Relaxed point defects in CaAl2O4 (P21/c)

Each is one defect in a periodic cell, named by the atoms that it adds and removes. Nearby atoms may have rearranged, and its site needn't be the most stable one. Unless it was free, the lattice is the bulk crystal's, which may come from another functional.

N in place of one O atom (Al32Ca16NO63, atomic moments summing to 0.6 μB), relaxed in r2SCAN:
112
Lattice="7.9374 -8.6045 -0.0152 -7.9374 -8.6045 0.0152 -7.0627 0 -10.2213" pbc="T T T"
O -4.924 -13.568 -9.838
O -13.314 -8.041 -9.802
O -5.393 -8.045 -9.833
O -4.984 -5.005 -9.824
O -11.172 -9.971 -9.591
O -3.233 -9.965 -9.582
O -5.93 -10.815 -9.493
O -5.924 -2.222 -9.482
Al -9.564 -9.457 -9.109
Al -1.621 -9.44 -9.12
Al -12.766 -9.54 -9.024
Al -4.84 -9.533 -9.042
Ca -7.149 -15.38 -8.89
Al -8.978 -12.411 -8.876
Ca -7.165 -6.761 -8.931
Al -8.974 -3.791 -8.871
Al -5.781 -12.424 -8.823
Al -5.783 -3.828 -8.801
Ca -3.509 -6.553 -8.709
Ca -11.422 -6.523 -8.746
O -7.388 -13.059 -8.507
O -7.396 -4.444 -8.49
O -9.486 -7.969 -8.164
O -1.544 -7.958 -8.168
O -9.062 -10.814 -8.104
O -1.105 -10.796 -8.124
O -2.111 -13.445 -7.981
O -2.109 -4.867 -8
O -4.531 -9.14 -7.352
O -12.462 -9.182 -7.324
O -5.405 -15.087 -7.215
O -5.113 -12.231 -7.196
O -5.528 -6.503 -7.223
O -5.089 -3.659 -7.18
O 0.786 -8.68 -6.885
O -7.189 -8.762 -6.828
Ca -3.112 -10.824 -6.693
Ca -3.123 -2.248 -6.623
Al -8.807 -8.147 -6.535
Al -5.61 -8.099 -6.453
Al -0.842 -8.116 -6.547
Al 2.384 -8.078 -6.467
Ca -7.386 -11.089 -6.408
Ca 0.575 -11.038 -6.439
Al -1.765 -13.812 -6.292
Al -1.806 -5.235 -6.303
Al -4.989 -13.691 -6.217
Al -5.01 -5.145 -6.231
O -8.678 -6.547 -5.854
O -0.712 -6.517 -5.861
O -3.404 -5.675 -5.756
O -3.373 -14.085 -5.645
O -1.088 -12.386 -5.494
O -9.638 -9.283 -5.491
O -1.645 -9.292 -5.528
O -1.244 -3.746 -5.52
O -5.898 -13.464 -4.714
O -5.386 -7.955 -4.721
O 2.6 -7.94 -4.734
O -5.829 -4.87 -4.696
N -3.683 -11.611 -4.545
O -3.68 -2.952 -4.494
O 1.585 -10.685 -4.372
O -6.446 -10.696 -4.299
Al -1.998 -12.108 -4.003
Al -2.079 -3.46 -3.992
Al -5.355 -11.991 -3.883
Al -5.271 -3.376 -3.919
Al -9.425 -9.107 -3.759
Al -1.453 -9.122 -3.793
Ca -7.638 -6.125 -3.804
Ca 0.286 -6.142 -3.789
Al -6.236 -9.076 -3.681
Al 1.756 -9.078 -3.706
Ca -3.933 -14.939 -3.58
Ca -3.951 -6.379 -3.615
O -7.844 -8.452 -3.361
O 0.133 -8.481 -3.393
O -1.908 -13.588 -3.033
O -1.583 -10.709 -3.008
O -2.012 -4.95 -3.047
O -1.582 -2.098 -2.994
O -2.514 -8.039 -2.919
O 5.391 -8.035 -2.899
O -5.029 -12.336 -2.182
O -4.963 -3.737 -2.222
O -5.522 -9.25 -2.066
O 2.435 -9.252 -2.076
O -5.948 -6.4 -2.113
O 1.999 -6.409 -2.127
O 0.331 -12.746 -1.692
O 0.286 -4.187 -1.739
Ca -3.562 -10.711 -1.488
Ca 4.376 -10.671 -1.508
Al -1.268 -13.4 -1.394
Al -1.329 -4.793 -1.419
Al 1.915 -13.411 -1.349
Ca 0.13 -10.426 -1.336
Al 1.867 -4.83 -1.332
Ca 0.123 -1.85 -1.341
Al -2.229 -7.693 -1.214
Al 5.717 -7.675 -1.203
Al -5.439 -7.764 -1.123
Al 2.517 -7.765 -1.132
O -1.142 -6.404 -0.767
O -1.118 -15.009 -0.725
O -3.825 -7.249 -0.661
O 4.118 -7.245 -0.634
O -2.146 -12.268 -0.385
O -1.674 -9.18 -0.422
O 6.27 -9.176 -0.431
O -2.156 -3.657 -0.378

N in place of one O atom (Al64Ca32NO127, charge -1), loosely relaxed in r2SCAN:
224
Lattice="-7.0627 8.6045 -10.2213 -7.0627 -8.6045 -10.2213 -15.8748 0 0.0304" pbc="T T T"
Al -24.572 -0.844 -19.298
Al -16.639 -0.849 -19.319
Al -27.77 -0.949 -19.229
Al -19.84 -0.932 -19.246
O -16.564 0.633 -18.368
O -24.499 0.64 -18.348
O -27.479 -0.599 -17.528
O -19.537 -0.566 -17.549
O -20.489 2.104 -17.442
O -12.545 2.059 -17.443
O -14.252 -0.153 -17.054
O -22.18 -0.132 -17.06
Ca -26.055 -2.245 -16.812
Ca -18.13 -2.233 -16.817
Al -23.795 0.476 -16.729
Al -20.594 0.511 -16.663
Al -15.863 0.474 -16.747
Al -12.658 0.477 -16.67
Ca -22.397 -2.465 -16.614
Ca -14.454 -2.477 -16.64
O -23.62 2.086 -16.071
O -15.707 2.077 -16.073
O -18.376 2.954 -15.95
O -26.313 2.915 -15.931
O -24.179 -3.747 -15.706
O -16.247 -3.736 -15.721
O -24.614 -0.674 -15.694
O -16.689 -0.673 -15.709
O -12.437 0.646 -14.941
O -20.38 0.673 -14.935
O -20.824 3.748 -14.918
O -12.872 3.707 -14.913
O -18.69 -2.956 -14.685
O -10.756 -2.955 -14.72
O -21.361 -2.079 -14.563
O -13.444 -2.093 -14.57
Al -25.029 -3.467 -14.183
Al -17.084 -3.46 -14.19
Al -25.009 5.139 -14.191
Al -17.051 5.146 -14.214
Al -12.338 5.223 -14.159
Al -20.287 -3.376 -14.11
Al -12.345 -3.373 -14.135
Al -20.264 5.236 -14.129
Al -24.405 -0.511 -13.957
Al -16.47 -0.513 -13.977
Ca -22.607 2.467 -13.998
Ca -14.686 2.466 -14.018
Al -21.201 -0.472 -13.887
Al -13.269 -0.487 -13.901
Ca -18.934 2.236 -13.817
Ca -11.012 2.233 -13.826
O -22.817 0.142 -13.591
O -14.882 0.125 -13.585
O -16.985 3.663 -13.253
O -24.989 -4.954 -13.233
O -16.997 -4.949 -13.245
O -24.538 -2.103 -13.192
O -16.582 -2.1 -13.193
O -24.934 3.659 -13.233
O -17.51 0.583 -13.103
O -9.591 0.58 -13.122
O -12.038 4.87 -12.452
O -19.98 -3.758 -12.416
O -12.042 -3.735 -12.437
O -19.974 4.876 -12.429
O -20.919 -6.42 -12.325
O -13.004 -6.405 -12.33
O -20.471 -0.612 -12.284
O -12.575 -0.646 -12.279
O -20.925 2.21 -12.327
O -13.018 2.199 -12.334
O -22.639 -4.238 -12.035
O -14.688 -4.172 -11.944
O -22.621 4.435 -11.93
O -14.68 4.451 -11.949
Al -8.374 -4.797 -11.658
Ca -18.606 -2.07 -11.663
Ca -10.616 -2.075 -11.702
Ca -18.554 6.527 -11.709
Ca -10.626 6.53 -11.729
Al -16.303 -4.781 -11.623
Al -13.1 -4.812 -11.556
Al -16.29 3.83 -11.632
Al -13.098 3.797 -11.565
Al -8.36 3.82 -11.642
Al -21.062 -4.825 -11.536
Ca -14.898 -1.835 -11.522
Al -21.029 3.797 -11.543
Ca -22.821 6.768 -11.511
Ca -14.886 6.775 -11.529
Ca -22.839 -1.868 -11.45
Al -17.208 0.941 -11.404
Al -9.308 0.936 -11.419
Al -12.505 0.843 -11.335
Al -20.403 0.86 -11.315
O -8.207 -6.402 -10.982
O -16.107 2.224 -10.968
O -8.209 2.214 -10.969
O -10.896 -7.262 -10.853
O -16.136 -6.386 -10.949
O -18.795 1.407 -10.859
O -10.904 1.384 -10.862
O -18.822 -7.257 -10.818
O -9.169 -3.655 -10.598
O -17.125 -3.634 -10.586
O -8.786 -0.56 -10.646
O -16.652 -0.543 -10.602
O -17.117 4.968 -10.587
O -9.188 4.966 -10.606
O -16.668 8.043 -10.603
O -8.739 8.031 -10.627
O -21.265 -8.071 -9.799
O -13.34 -8.051 -9.817
O -20.901 -5.051 -9.804
O -12.887 -4.972 -9.824
O -21.205 0.648 -9.769
O -13.34 0.562 -9.806
O -12.883 3.639 -9.832
O -20.804 3.655 -9.813
O -19.114 -1.289 -9.561
O -11.183 -1.346 -9.585
O -19.109 7.231 -9.57
O -11.182 7.244 -9.591
O -13.869 -2.215 -9.46
O -13.87 6.387 -9.462
N -21.964 -2.18 -9.394
O -21.81 6.38 -9.449
Al -17.506 -0.82 -9.078
Al -9.567 -0.847 -9.096
Al -20.767 -0.935 -9.009
Al -12.776 -0.928 -9.02
Ca -15.116 -6.766 -8.884
Ca -7.14 -6.749 -8.922
Al -16.908 -3.786 -8.854
Al -8.943 -3.803 -8.862
Ca -15.125 1.833 -8.891
Ca -7.163 1.81 -8.915
Al -16.913 4.803 -8.854
Al -8.973 4.803 -8.875
Al -21.674 -3.811 -8.782
Al -13.704 -3.821 -8.787
Al -21.647 4.775 -8.772
Al -13.71 4.78 -8.792
Ca -19.395 -6.527 -8.693
Ca -11.431 -6.533 -8.717
Ca -19.394 2.032 -8.695
Ca -11.443 2.066 -8.718
O -15.32 -4.429 -8.468
O -15.323 4.167 -8.467
O -7.387 4.164 -8.484
O -7.401 -4.505 -8.393
O -17.003 -2.191 -8.086
O -9.109 -2.211 -8.086
O -9.498 0.645 -8.149
O -17.394 0.666 -8.131
O -17.002 6.399 -8.082
O -9.074 6.397 -8.098
O -17.96 -4.873 -7.978
O -10.051 -4.864 -8
O -17.975 3.731 -7.97
O -10.041 3.74 -7.986
O -12.473 -0.564 -7.323
O -20.381 -0.511 -7.299
O -13.009 -3.654 -7.167
O -5.041 -3.711 -7.176
O -13.438 2.104 -7.216
O -5.511 2.128 -7.224
O -13.012 4.951 -7.171
O -5.08 4.958 -7.179
O -15.114 -0.132 -6.817
O -7.189 -0.092 -6.823
Ca -7.283 -2.443 -6.586
Ca -19.033 -2.231 -6.614
Ca -11.044 -2.233 -6.605
Al -16.728 0.482 -6.501
Al -8.811 0.489 -6.519
Al -5.592 0.532 -6.453
Ca -15.333 -2.463 -6.4
Al -13.527 0.511 -6.437
Al -17.663 -5.239 -6.279
Al -9.713 -5.222 -6.306
Al -17.671 3.366 -6.273
Al -9.741 3.378 -6.287
Al -4.987 -5.18 -6.231
Al -12.918 -5.14 -6.221
Al -12.94 3.467 -6.217
Al -4.998 3.476 -6.227
O -16.577 2.085 -5.82
O -8.656 2.094 -5.841
O -19.27 2.949 -5.709
O -11.338 2.953 -5.725
O -17.101 -3.751 -5.491
O -9.151 -3.736 -5.517
O -17.546 -0.676 -5.473
O -9.667 -0.632 -5.483
O -13.314 0.668 -4.706
O -5.388 0.678 -4.716
O -13.783 3.747 -4.694
O -5.843 3.744 -4.7
O -3.674 -2.95 -4.489
O -11.603 -2.948 -4.467
O -6.353 -2.091 -4.402
O -14.295 -2.082 -4.347
Al -9.415 -0.506 -3.759
Ca -7.614 2.454 -3.794
Al -17.34 -0.515 -3.742
Al -14.138 -0.477 -3.668
Al -6.211 -0.494 -3.707
Ca -15.558 2.484 -3.749
Ca -11.882 2.235 -3.588
Ca -3.948 2.223 -3.611
O -7.822 0.122 -3.368
O -15.755 0.127 -3.345
O -17.439 -2.108 -2.968
O -9.505 -2.099 -2.98
O -10.467 0.568 -2.861
O -2.534 0.553 -2.891
O -13.434 -0.652 -2.05
O -5.518 -0.654 -2.077
Al -10.164 0.93 -1.165
Al -2.234 0.917 -1.192
Al -13.361 0.833 -1.096
Al -5.438 0.831 -1.124

Sb in place of one O atom (Al32Ca16O63Sb, charge -1), loosely relaxed in r2SCAN:
112
Lattice="7.9374 -8.6045 -0.0152 -7.9374 -8.6045 0.0152 -7.0627 0 -10.2213" pbc="T T T"
Sb -14.174 -7.849 -10.154
O -4.702 -13.346 -9.869
O -4.923 -5.078 -9.893
O -5.493 -8.079 -9.81
O -11.16 -10.019 -9.601
O -5.861 -2.423 -9.532
O -5.993 -10.801 -9.422
O -3.312 -10.111 -9.435
Al -12.799 -9.661 -9.066
Al -9.608 -9.394 -9.08
Al -4.895 -9.533 -9.002
Al -1.708 -9.506 -9.046
Al -8.896 -12.264 -8.883
Ca -7.251 -6.841 -8.866
Al -8.939 -3.832 -8.859
Al -5.655 -12.39 -8.785
Ca -3.477 -6.537 -8.78
Al -5.731 -3.971 -8.815
Ca -11.514 -6.499 -8.731
O -7.363 -4.5 -8.441
Ca -7.767 -15.014 -8.319
O -7.312 -12.819 -8.345
O -1.082 -10.844 -8.092
O -1.668 -8.043 -8.059
O -9.576 -7.938 -8.089
O -1.905 -4.91 -8.082
O -9.117 -10.739 -8.039
O -10.001 -4.896 -7.981
O -4.625 -0.662 -7.353
O -4.608 -9.195 -7.306
O -5.5 -6.486 -7.303
O -4.972 -12.282 -7.155
O -4.983 -3.696 -7.241
O -5.585 -15.093 -7.136
O -7.233 -8.695 -6.906
Ca -3.147 -10.839 -6.614
O 0.673 -8.801 -6.646
Ca -3.131 -2.155 -6.571
Ca 0.646 -11.149 -6.485
Ca -7.327 -11.048 -6.485
Al -8.836 -8.104 -6.488
Al -5.646 -8.061 -6.512
Al 2.294 -8.135 -6.492
Al -0.944 -8.193 -6.437
Al -1.761 -13.84 -6.295
Al -4.985 -5.153 -6.276
Al -1.782 -5.17 -6.339
Al -4.956 -13.76 -6.194
O -0.696 -6.495 -5.976
O -3.365 -5.678 -5.877
O -8.594 -6.505 -5.826
O -3.352 -14.291 -5.732
O -1.202 -12.346 -5.511
O -1.212 -3.722 -5.513
O -9.66 -9.219 -5.428
O -1.893 -9.216 -5.421
O 2.658 -8.005 -4.762
O -5.407 -7.855 -4.813
O -5.832 -4.823 -4.786
O -5.791 -13.464 -4.674
O -3.634 -11.56 -4.468
O -6.29 -10.694 -4.451
O -3.67 -2.999 -4.508
O 1.577 -10.701 -4.429
Al -2.034 -12.072 -3.982
Al -2.06 -3.43 -3.982
Al -5.231 -11.966 -3.907
Al -5.277 -3.37 -3.938
Al -6.097 -9.097 -3.772
Al 1.721 -9.096 -3.761
Ca -3.766 -6.476 -3.795
Ca -7.446 -6.181 -3.785
Ca 0.34 -6.093 -3.848
Al -9.343 -9.067 -3.705
Al -1.443 -9.117 -3.74
Ca -3.911 -15.019 -3.605
O 0.132 -8.398 -3.562
O -7.709 -8.498 -3.462
O -1.989 -4.943 -3.067
O -2.058 -13.516 -2.985
O -1.489 -10.711 -2.991
O -1.602 -2.066 -2.984
O -2.384 -16.529 -2.825
O -2.404 -7.996 -2.826
O -5.036 -9.169 -2.381
O -5.488 -6.286 -2.32
O -4.952 -12.334 -2.203
O 2.845 -12.185 -2.232
O 1.982 -6.414 -2.172
O 2.287 -9.277 -2.086
O 0.339 -13.087 -1.753
O 0.33 -4.194 -1.831
Ca -3.507 -10.688 -1.515
Al -1.268 -4.798 -1.451
Al 2.018 -13.464 -1.361
Al -1.34 -13.429 -1.374
Ca 4.283 -10.651 -1.423
Al -5.144 -7.741 -1.357
Al 1.904 -4.821 -1.388
Ca 0.101 -10.608 -1.251
Al 2.35 -7.792 -1.142
Al -2.11 -7.67 -1.14
Al 5.625 -7.681 -1.093
Ca -0.106 -1.925 -1.146
O -1.034 -6.37 -0.745
O 3.961 -7.449 -0.623
O -3.678 -7.283 -0.517
O -1.672 -14.81 -0.399
O -1.884 -12.051 -0.398
O 5.977 -9.287 -0.437
O -2.032 -3.637 -0.382
O -1.578 -9.138 -0.319

Sb in place of one O atom (Al32Ca16O63Sb, charge +1), loosely relaxed in r2SCAN:
112
Lattice="7.9374 -8.6045 -0.0152 -7.9374 -8.6045 0.0152 -7.0627 0 -10.2213" pbc="T T T"
O -5.461 -8.119 -9.973
O -4.896 -13.558 -9.822
O -13.339 -8.034 -9.762
O -4.989 -5.049 -9.826
O -3.225 -10.079 -9.552
O -11.17 -9.94 -9.594
O -5.889 -2.261 -9.507
O -5.936 -10.831 -9.435
Al -4.856 -9.515 -9.096
Al -9.563 -9.442 -9.103
Al -1.613 -9.448 -9.122
Al -12.768 -9.548 -9.021
Ca -7.26 -15.416 -8.898
Al -5.887 -12.478 -8.868
Al -9.059 -12.436 -8.899
Ca -7.116 -6.808 -8.924
Al -8.824 -3.807 -8.924
Al -5.721 -3.847 -8.782
Ca -11.478 -6.533 -8.667
O -7.475 -13.121 -8.597
Ca -3.519 -6.655 -8.625
O -7.315 -4.485 -8.417
O -1.021 -10.814 -8.187
O -9.083 -10.831 -8.121
O -9.533 -7.964 -8.132
O -1.551 -8.01 -8.121
O -2.087 -13.376 -8.039
O -2.148 -4.908 -7.991
O -4.483 -8.963 -7.491
Ca -3.205 -11.269 -7.375
O -4.589 -0.597 -7.33
O -5.566 -15.137 -7.189
O -5.283 -12.313 -7.211
O -5.518 -6.469 -7.232
O -5.017 -3.654 -7.178
O -7.182 -8.737 -6.886
O 0.697 -8.813 -6.71
Ca -3.122 -2.22 -6.618
Ca -7.398 -11.051 -6.457
Al -0.929 -8.2 -6.474
Al -8.806 -8.142 -6.532
Al -5.605 -8.071 -6.455
Ca 0.627 -11.143 -6.43
Al 2.295 -8.133 -6.444
Al -1.809 -13.805 -6.311
Al -1.802 -5.257 -6.296
Al -5.159 -13.739 -6.195
Al -4.979 -5.141 -6.22
O -3.472 -14.05 -5.773
O -0.751 -6.577 -5.847
O -8.743 -6.543 -5.843
O -3.393 -5.686 -5.707
O -1.214 -3.751 -5.551
O -1.141 -12.372 -5.529
O -9.582 -9.303 -5.473
O -1.784 -9.28 -5.346
O -6.062 -13.507 -4.688
Sb -3.857 -10.304 -4.716
O 2.605 -7.937 -4.73
O -5.664 -7.749 -4.703
O -5.823 -4.84 -4.709
O -3.646 -2.933 -4.479
O 1.629 -10.713 -4.393
O -6.477 -10.739 -4.198
Al -1.92 -12.029 -3.992
Al -2.043 -3.447 -4.029
Ca -7.527 -6.22 -3.863
Al -5.233 -3.384 -3.909
Ca 0.23 -6.355 -3.787
Ca -3.897 -14.904 -3.651
Al -9.417 -9.112 -3.737
Al 1.843 -9.134 -3.709
Al -6.206 -9.052 -3.619
Al -1.383 -9.113 -3.632
Ca -3.93 -6.347 -3.564
Al -6.177 -12.269 -3.466
O 0.236 -8.563 -3.296
O -7.849 -8.508 -3.251
O -1.952 -13.522 -3.06
O -1.94 -4.928 -3.08
O -1.539 -2.117 -2.986
O -1.405 -10.727 -2.907
O 5.373 -8.027 -2.911
O -2.335 -7.876 -2.852
O -4.899 -12.477 -2.263
O 2.081 -6.486 -2.167
O -4.909 -3.789 -2.221
O 2.566 -9.334 -2.103
O -5.932 -6.401 -2.083
O 0.536 -4.213 -2.123
O -5.586 -9.238 -1.961
O 0.343 -12.714 -1.625
Ca -3.588 -10.704 -1.508
Ca 4.441 -10.724 -1.532
Al -1.143 -4.731 -1.538
Al -1.279 -13.356 -1.415
Al 1.921 -13.411 -1.335
Ca 0.2 -10.365 -1.275
Al 2.043 -4.959 -1.314
Ca 0.096 -1.651 -1.259
Al 2.576 -7.841 -1.179
Al 5.699 -7.644 -1.222
Al -5.422 -7.736 -1.058
Al -2.169 -7.585 -1.132
O -1.142 -14.98 -0.769
O -1.022 -6.294 -0.773
O 4.118 -7.303 -0.557
O -3.797 -7.206 -0.606
O -2.228 -12.278 -0.403
O -1.618 -9.087 -0.366
O 6.256 -9.126 -0.42
O -1.815 -3.557 -0.443

Sb in place of one O atom (Al32Ca16O63Sb, charge +3), loosely relaxed in r2SCAN:
112
Lattice="7.9374 -8.6045 -0.0152 -7.9374 -8.6045 0.0152 -7.0627 0 -10.2213" pbc="T T T"
O -5.14 -13.592 -9.883
O -5.469 -8.157 -9.905
O -13.332 -8.068 -9.799
O -5.204 -5.206 -9.775
O -5.934 -10.853 -9.476
O -11.204 -9.984 -9.536
O -3.216 -9.982 -9.511
O -5.952 -2.294 -9.479
Al -1.597 -9.346 -9.164
Al -9.62 -9.389 -9.083
Ca -7.121 -15.328 -8.968
Al -12.815 -9.577 -9.023
Al -4.861 -9.56 -9.029
Al -8.964 -12.359 -8.892
Ca -7.139 -6.758 -8.95
Al -8.92 -3.731 -8.865
Al -5.831 -12.43 -8.755
Ca -11.385 -6.381 -8.758
Al -5.806 -3.898 -8.786
Ca -3.519 -6.552 -8.667
O -7.426 -13.056 -8.412
O -7.417 -4.457 -8.404
O -0.987 -10.694 -8.207
O -1.589 -7.882 -8.202
O -9.044 -10.755 -8.137
O -9.625 -7.907 -8.137
O -2.163 -4.784 -8.055
O -2.137 -13.219 -7.849
O -4.604 -9.146 -7.347
O -4.679 -0.729 -7.312
O -5.55 -6.511 -7.204
O -5.091 -3.686 -7.186
O -5.234 -15.085 -7.111
O -5.123 -12.215 -7.141
Ca -3.009 -10.697 -6.982
O 0.753 -8.565 -6.964
O -7.272 -8.687 -6.874
Ca 0.794 -10.927 -6.713
Ca -3.126 -2.273 -6.687
Al -0.869 -8.026 -6.594
Al -8.904 -8.12 -6.538
Al -5.677 -8.102 -6.456
Al 2.37 -8.099 -6.489
Ca -7.468 -10.999 -6.386
Al -1.818 -5.179 -6.355
Al -1.641 -13.639 -6.179
Al -5.011 -5.16 -6.226
Al -5.039 -13.639 -6.134
O -0.713 -6.442 -5.89
O -8.845 -6.558 -5.79
O -3.396 -5.673 -5.79
O -1.685 -9.189 -5.573
O -0.497 -12.461 -5.453
O -9.626 -9.321 -5.484
O -1.322 -3.679 -5.55
O -3.36 -13.772 -5.432
O 2.568 -8.168 -4.753
O -5.521 -7.982 -4.704
O -5.955 -13.569 -4.603
O -5.762 -4.948 -4.638
O -3.784 -2.85 -4.516
Sb -3.166 -11.946 -4.247
O -6.42 -10.8 -4.237
O 1.285 -10.935 -4.115
Al -2.182 -3.424 -4.036
Ca -7.473 -6.433 -3.942
Al -5.254 -3.458 -3.858
Al -0.307 -11.949 -3.77
Al -1.471 -9.069 -3.849
Ca 0.151 -6.261 -3.777
Ca -4.085 -15.156 -3.66
Al 1.7 -9.211 -3.662
Al -9.447 -9.147 -3.75
Al -6.212 -9.178 -3.62
Ca -3.958 -6.409 -3.645
Al -6.013 -12.257 -3.415
O 0.126 -8.53 -3.362
O -1.806 -13.24 -3.268
O -7.838 -8.627 -3.252
O -1.461 -10.703 -3.131
O -2.114 -4.919 -3.097
O -1.664 -2.123 -2.965
O -2.508 -16.566 -2.939
O -2.505 -8.021 -2.924
O 0.385 -4.275 -2.166
O -4.91 -3.804 -2.176
O 0.333 -12.666 -2.118
O 2.464 -9.345 -2.082
O 1.977 -6.536 -2.147
O -6.01 -6.435 -2.108
O -5.451 -9.26 -2.034
O -5.127 -12.396 -1.888
Al -1.291 -4.742 -1.558
Al -1.29 -13.288 -1.544
Ca 4.376 -10.719 -1.463
Al 1.861 -13.433 -1.409
Ca -3.669 -10.735 -1.378
Al 5.709 -7.594 -1.258
Al 1.794 -5.033 -1.26
Ca 0.026 -1.763 -1.271
Al -2.246 -7.606 -1.226
Ca 0.079 -10.177 -1.126
Al 2.535 -7.858 -1.133
Al -5.428 -7.758 -1.1
O -1.133 -14.88 -0.887
O -1.077 -6.339 -0.874
O -3.834 -7.15 -0.661
O 4.104 -7.264 -0.63
O 6.273 -9.069 -0.464
O -1.982 -12.148 -0.432
O -1.727 -9.07 -0.381
O -1.937 -3.592 -0.405

Sb in place of one O atom (Al32Ca16O63Sb, atomic moments summing to 0.5 μB), loosely relaxed in r2SCAN:
112
Lattice="7.9374 -8.6045 -0.0152 -7.9374 -8.6045 0.0152 -7.0627 0 -10.2213" pbc="T T T"
Sb -14.165 -7.836 -10.072
O -4.787 -13.484 -9.87
O -4.918 -5.062 -9.895
O -5.493 -8.085 -9.814
O -11.146 -10.039 -9.579
O -5.861 -2.38 -9.567
O -5.918 -10.839 -9.486
O -3.26 -10.067 -9.488
Al -1.66 -9.481 -9.061
Al -9.594 -9.394 -9.073
Al -12.755 -9.692 -9.006
Al -4.861 -9.543 -9.031
Al -8.907 -12.252 -8.888
Ca -7.24 -6.827 -8.874
Al -8.917 -3.803 -8.876
Al -5.66 -12.418 -8.802
Al -5.73 -3.939 -8.839
Ca -3.51 -6.55 -8.749
Ca -11.426 -6.494 -8.661
O -7.349 -4.478 -8.457
O -7.321 -12.803 -8.345
Ca 0.094 -6.382 -8.315
O -1.067 -10.825 -8.095
O -1.664 -8.031 -8.056
O -9.563 -7.937 -8.081
O -1.901 -4.918 -8.092
O -9.11 -10.735 -8.031
O -9.967 -4.88 -7.995
O -4.599 -9.192 -7.33
O -5.514 -6.488 -7.286
O -4.986 -3.668 -7.259
O -4.604 -0.644 -7.319
O -5.604 -15.105 -7.186
O -4.948 -12.296 -7.191
O -7.227 -8.713 -6.893
Ca -3.136 -10.833 -6.627
O 0.662 -8.816 -6.636
Ca 0.629 -11.157 -6.459
Ca -7.338 -11.061 -6.48
Al -8.82 -8.1 -6.483
Al -5.642 -8.074 -6.508
Al 2.271 -8.13 -6.487
Ca -3.105 -2.145 -6.546
Al -0.95 -8.191 -6.431
Al -1.751 -13.836 -6.302
Al -1.795 -5.164 -6.341
Al -5.002 -5.129 -6.291
Al -4.964 -13.771 -6.231
O -0.706 -6.488 -5.972
O -3.383 -5.666 -5.898
O -3.356 -14.33 -5.805
O -8.584 -6.499 -5.821
O -1.216 -12.342 -5.512
O -1.235 -3.714 -5.519
O -9.637 -9.208 -5.413
O -1.912 -9.198 -5.411
O 2.601 -7.972 -4.758
O -5.438 -7.882 -4.793
O -5.822 -4.812 -4.781
O -5.787 -13.469 -4.707
O -3.649 -11.562 -4.491
O -3.676 -2.978 -4.498
O -6.33 -10.707 -4.433
O 1.562 -10.695 -4.407
Al -2.052 -12.066 -3.987
Al -2.072 -3.437 -3.982
Al -5.242 -11.972 -3.923
Ca 0.355 -6.098 -3.859
Al -5.278 -3.356 -3.924
Al -6.138 -9.114 -3.752
Al 1.69 -9.084 -3.75
Ca -3.78 -6.459 -3.814
Ca -7.443 -6.166 -3.796
Al -9.359 -9.067 -3.689
Al -1.486 -9.111 -3.724
Ca -3.923 -15.012 -3.643
O 0.093 -8.398 -3.521
O -7.733 -8.505 -3.342
O -2.002 -4.954 -3.077
O -2.074 -13.521 -3.005
O -1.522 -10.711 -2.986
O -1.606 -2.075 -2.982
O -2.45 -16.561 -2.827
O -2.489 -8.025 -2.8
O -5.15 -9.226 -2.308
O -5.496 -6.305 -2.312
O -4.961 -12.341 -2.22
O 2.877 -12.184 -2.216
O 1.996 -6.42 -2.176
O 2.297 -9.27 -2.091
O 0.349 -13.082 -1.801
O 0.327 -4.218 -1.841
Ca -3.518 -10.707 -1.505
Ca 4.313 -10.612 -1.462
Al -1.283 -4.8 -1.461
Al 2.02 -13.458 -1.383
Al -1.329 -13.417 -1.406
Al -5.139 -7.752 -1.371
Al 1.912 -4.833 -1.394
Ca 0.105 -10.579 -1.273
Ca -0.051 -1.966 -1.248
Al 2.362 -7.792 -1.139
Al -2.141 -7.678 -1.122
Al 5.607 -7.656 -1.111
O -1.085 -6.364 -0.734
O 3.968 -7.448 -0.593
O -3.714 -7.331 -0.463
O -1.607 -14.822 -0.447
O -1.878 -12.06 -0.405
O 6.117 -9.215 -0.424
O -2.008 -3.603 -0.4
O -1.575 -9.139 -0.314
